Relaxed crystal structures

SmCd2 (P6/mmm), relaxed in r2SCAN:
{"group": "P6/mmm", "cell": {"a": 4.96, "c": 3.539}, "sites": [["Sm", "1a", 0, 0, 0], ["Cd", "2d", "1/3", "2/3", 0.5]]}

Na3Sm2Tl4 (I4/mmm), relaxed in r2SCAN:
{"group": "I4/mmm", "cell": {"a": 3.715, "c": 36.464}, "sites": [["Na", "2a", 0, 0, 0], ["Tl", "4e", 0.5, 0.5, 0.0512], ["Sm", "4e", 0, 0, 0.1076], ["Tl", "4e", 0.5, 0.5, 0.1645], ["Na", "4e", 0, 0, 0.216]]}

Na3Sm2Tl4 (P-3m1), relaxed in r2SCAN:
{"group": "P-3m1", "cell": {"a": 5.299, "c": 10.333}, "sites": [["Na", "1a", 0, 0, 0], ["Tl", "2d", "1/3", "2/3", 0.1184], ["Sm", "2d", "2/3", "1/3", 0.1941], ["Tl", "2c", 0, 0, 0.3339], ["Na", "2d", "1/3", "2/3", 0.4358]]}

Na2Sm2Hg2Tl3 (P-3m1), relaxed in r2SCAN:
{"group": "P-3m1", "cell": {"a": 5.322, "c": 9.758}, "sites": [["Tl", "1a", 0, 0, 0], ["Sm", "2d", "1/3", "2/3", 0.1292], ["Tl", "2d", "2/3", "1/3", 0.2242], ["Na", "2c", 0, 0, 0.3414], ["Hg", "2d", "1/3", "2/3", 0.4539]]}

Na2Sm3Hg2Tl2 (I4/mmm), relaxed in r2SCAN:
{"group": "I4/mmm", "cell": {"a": 3.709, "c": 37.144}, "sites": [["Sm", "2a", 0, 0, 0], ["Tl", "4e", 0.5, 0.5, 0.0559], ["Sm", "4e", 0, 0, 0.1116], ["Hg", "4e", 0.5, 0.5, 0.1605], ["Na", "4e", 0, 0, 0.2111]]}

Na2Sm3Hg2Tl2 (I4/mmm), relaxed in r2SCAN:
{"group": "I4/mmm", "cell": {"a": 3.789, "c": 34.931}, "sites": [["Sm", "2a", 0, 0, 0], ["Hg", "4e", 0.5, 0.5, 0.0523], ["Sm", "4e", 0, 0, 0.1069], ["Tl", "4e", 0.5, 0.5, 0.164], ["Na", "4e", 0, 0, 0.2158]]}

NaLi2Sm2Tl4 (I4/mmm), relaxed in r2SCAN:
{"group": "I4/mmm", "cell": {"a": 3.612, "c": 34.222}, "sites": [["Na", "2a", 0, 0, 0], ["Tl", "4e", 0.5, 0.5, 0.0578], ["Sm", "4e", 0, 0, 0.1197], ["Tl", "4e", 0.5, 0.5, 0.1833], ["Li", "4e", 0, 0, 0.227]]}

KSm2Hg2Tl (P4/mmm), relaxed in r2SCAN:
{"group": "P4/mmm", "cell": {"a": 3.842, "c": 12.169}, "sites": [["K", "1a", 0, 0, 0], ["Hg", "2h", 0.5, 0.5, 0.205], ["Sm", "2g", 0, 0, 0.3388], ["Tl", "1d", 0.5, 0.5, 0.5]]}
